Relaxed crystal structures

Pd6Se (P4/mmm), relaxed in r2SCAN:
{"group": "P4/mmm", "cell": {"a": 3.957, "c": 7.115}, "sites": [["Pd", "1a", 0, 0, 0], ["Pd", "1c", 0.5, 0.5, 0], ["Pd", "4i", 0, 0.5, 0.28], ["Se", "1b", 0, 0, 0.5]]}

Pd6Se (P4/mmm), relaxed in PBEsol:
{"group": "P4/mmm", "cell": {"a": 3.923, "c": 7.042}, "sites": [["Pd", "1a", 0, 0, 0], ["Pd", "1c", 0.5, 0.5, 0], ["Pd", "4i", 0, 0.5, 0.2804], ["Se", "1b", 0, 0, 0.5]]}

Pd15Se2 (P-4m2), relaxed in r2SCAN:
{"group": "P-4m2", "cell": {"a": 3.96, "c": 17.696}, "sites": [["Pd", "1a", 0, 0, 0], ["Se", "2g", 0, 0.5, 0.086], ["Pd", "2e", 0, 0, 0.1724], ["Pd", "2f", 0.5, 0.5, 0.1701], ["Pd", "2g", 0, 0.5, 0.281], ["Pd", "2g", 0, 0.5, 0.7152], ["Pd", "2e", 0, 0, 0.3917], ["Pd", "2f", 0.5, 0.5, 0.3922], ["Pd", "2g", 0, 0.5, 0.5011]]}

Pd15Se2 (Pmmm), relaxed in r2SCAN:
{"group": "Pmmm", "cell": {"a": 3.893, "b": 3.97, "c": 18.055}, "sites": [["Pd", "1a", 0, 0, 0], ["Se", "2r", 0, 0.5, 0.0885], ["Pd", "2q", 0, 0, 0.1771], ["Pd", "2t", 0.5, 0.5, 0.1727], ["Pd", "2r", 0, 0.5, 0.2834], ["Pd", "2s", 0.5, 0, 0.2864], ["Pd", "2q", 0, 0, 0.3923], ["Pd", "2t", 0.5, 0.5, 0.3935], ["Pd", "1g", 0, 0.5, 0.5], ["Pd", "1d", 0.5, 0, 0.5]]}

Pd29Se4 (P-42m), relaxed in r2SCAN:
{"group": "P-42m", "cell": {"a": 5.573, "c": 17.606}, "sites": [["Pd", "1a", 0, 0, 0], ["Se", "4n", 0.2581, 0.2581, 0.082], ["Pd", "2g", 0, 0, 0.1646], ["Pd", "2h", 0.5, 0.5, 0.1716], ["Pd", "4m", 0, 0.5, 0.1663], ["Pd", "4n", 0.2471, 0.2471, 0.2779], ["Pd", "4n", 0.2493, 0.2493, 0.7178], ["Pd", "2g", 0, 0, 0.3909], ["Pd", "2h", 0.5, 0.5, 0.3899], ["Pd", "4m", 0, 0.5, 0.3907], ["Pd", "4n", 0.2505, 0.2505, 0.5011]]}

Pd17Se2 (Amm2), relaxed in r2SCAN:
{"group": "Amm2", "cell": {"a": 3.95, "b": 3.958, "c": 39.328}, "sites": [["Pd", "2a", 0, 0, 0], ["Se", "2a", 0, 0, 0.5387], ["Pd", "2a", 0, 0, 0.0777], ["Pd", "2b", 0.5, 0, 0.5767], ["Pd", "2a", 0, 0, 0.6267], ["Pd", "2b", 0.5, 0, 0.1283], ["Pd", "2a", 0, 0, 0.1765], ["Pd", "2b", 0.5, 0, 0.6768], ["Pd", "2a", 0, 0, 0.7258], ["Pd", "2b", 0.5, 0, 0.2253], ["Pd", "2a", 0, 0, 0.2747], ["Pd", "2b", 0.5, 0, 0.7741], ["Pd", "2a", 0, 0, 0.8232], ["Pd", "2b", 0.5, 0, 0.3233], ["Pd", "2a", 0, 0, 0.3716], ["Pd", "2b", 0.5, 0, 0.8732], ["Pd", "2a", 0, 0, 0.9222], ["Pd", "2b", 0.5, 0, 0.4233], ["Se", "2b", 0.5, 0, 0.9612]]}

Pd22Se3 (C222), relaxed in r2SCAN:
{"group": "C222", "cell": {"a": 16.753, "b": 5.583, "c": 17.626}, "sites": [["Pd", "4e", 0.3391, 0, 0], ["Se", "8l", 0.0796, 0.2386, 0.0839], ["Se", "4k", 0.25, 0.25, 0.9182], ["Pd", "4i", 0, 0, 0.1737], ["Pd", "8l", 0.3341, 0.0062, 0.1673], ["Pd", "8l", 0.1666, -0.0046, 0.1672], ["Pd", "4j", 0, 0.5, 0.1678], ["Pd", "8l", 0.084, 0.2501, 0.2797], ["Pd", "4k", 0.25, 0.25, 0.7222], ["Pd", "8l", 0.0839, 0.2524, 0.7167], ["Pd", "4k", 0.25, 0.25, 0.2823], ["Pd", "4i", 0, 0, 0.3906], ["Pd", "8l", 0.333, 0, 0.3908], ["Pd", "8l", 0.1668, -0.0003, 0.3911], ["Pd", "4j", 0, 0.5, 0.3914], ["Pd", "8l", 0.0834, 0.2498, 0.501], ["Pd", "4k", 0.25, 0.25, 0.4989]]}

Pd16Se3 (C222), relaxed in r2SCAN:
{"group": "C222", "cell": {"a": 16.836, "b": 5.613, "c": 13.645}, "sites": [["Pd", "4e", 0.3397, 0, 0], ["Se", "8l", 0.0794, 0.2381, 0.1072], ["Se", "4k", 0.25, 0.25, 0.8958], ["Pd", "4i", 0, 0, 0.2229], ["Pd", "8l", 0.3343, 0.0064, 0.2137], ["Pd", "8l", 0.1666, -0.0045, 0.2135], ["Pd", "4j", 0, 0.5, 0.2149], ["Pd", "8l", 0.0841, 0.2501, 0.3588], ["Pd", "4k", 0.25, 0.25, 0.6441], ["Pd", "8l", 0.0842, 0.2524, 0.6383], ["Pd", "4k", 0.25, 0.25, 0.3598], ["Pd", "2d", 0, 0, 0.5], ["Pd", "4f", 0.3324, 0, 0.5], ["Pd", "4f", 0.1673, 0, 0.5], ["Pd", "2c", 0.5, 0, 0.5]]}

Pd15Se2 (P4mm), relaxed in r2SCAN:
{"group": "P4mm", "cell": {"a": 3.941, "c": 17.668}, "sites": [["Se", "1b", 0.5, 0.5, 0], ["Pd", "2c", 0.5, 0, 0.0834], ["Pd", "1b", 0.5, 0.5, 0.1937], ["Pd", "1a", 0, 0, 0.1982], ["Pd", "2c", 0.5, 0, 0.306], ["Pd", "1a", 0, 0, 0.414], ["Pd", "1b", 0.5, 0.5, 0.4161], ["Pd", "2c", 0.5, 0, 0.524], ["Pd", "1a", 0, 0, 0.6355], ["Pd", "1b", 0.5, 0.5, 0.6326], ["Pd", "2c", 0.5, 0, 0.7454], ["Se", "1a", 0, 0, 0.8364], ["Pd", "1b", 0.5, 0.5, 0.8642]]}

Pd15Se2 (Cmmm), relaxed in r2SCAN:
{"group": "Cmmm", "cell": {"a": 68.46, "b": 3.952, "c": 3.956}, "sites": [["Pd", "2a", 0, 0, 0], ["Pd", "2c", 0.5, 0, 0.5], ["Pd", "4h", 0.0291, 0, 0.5], ["Pd", "4g", 0.5291, 0, 0], ["Se", "4g", 0.052, 0, 0], ["Pd", "4h", 0.0749, 0, 0.5], ["Pd", "4g", 0.5749, 0, 0], ["Pd", "4g", 0.104, 0, 0], ["Pd", "4h", 0.604, 0, 0.5], ["Pd", "4h", 0.1331, 0, 0.5], ["Pd", "4g", 0.6331, 0, 0], ["Se", "4g", 0.156, 0, 0], ["Pd", "4h", 0.1788, 0, 0.5], ["Pd", "4g", 0.6789, 0, 0], ["Pd", "4g", 0.2077, 0, 0], ["Pd", "4h", 0.7083, 0, 0.5], ["Pd", "4h", 0.2362, 0, 0.5], ["Pd", "4g", 0.736, 0, 0]]}

Pd15Se2 (Pmma), relaxed in r2SCAN:
{"group": "Pmma", "cell": {"a": 5.574, "b": 5.57, "c": 17.742}, "sites": [["Pd", "2e", 0.25, 0, 0.048], ["Se", "2e", 0.25, 0, 0.9125], ["Se", "2f", 0.25, 0.5, 0.0812], ["Pd", "8l", 0.4989, 0.2521, 0.1699], ["Pd", "2e", 0.25, 0, 0.2839], ["Pd", "2e", 0.25, 0, 0.7206], ["Pd", "2f", 0.25, 0.5, 0.2802], ["Pd", "2f", 0.25, 0.5, 0.7167], ["Pd", "8l", 0.5002, 0.25, 0.3914], ["Pd", "2e", 0.25, 0, 0.499], ["Pd", "2f", 0.25, 0.5, 0.5009]]}
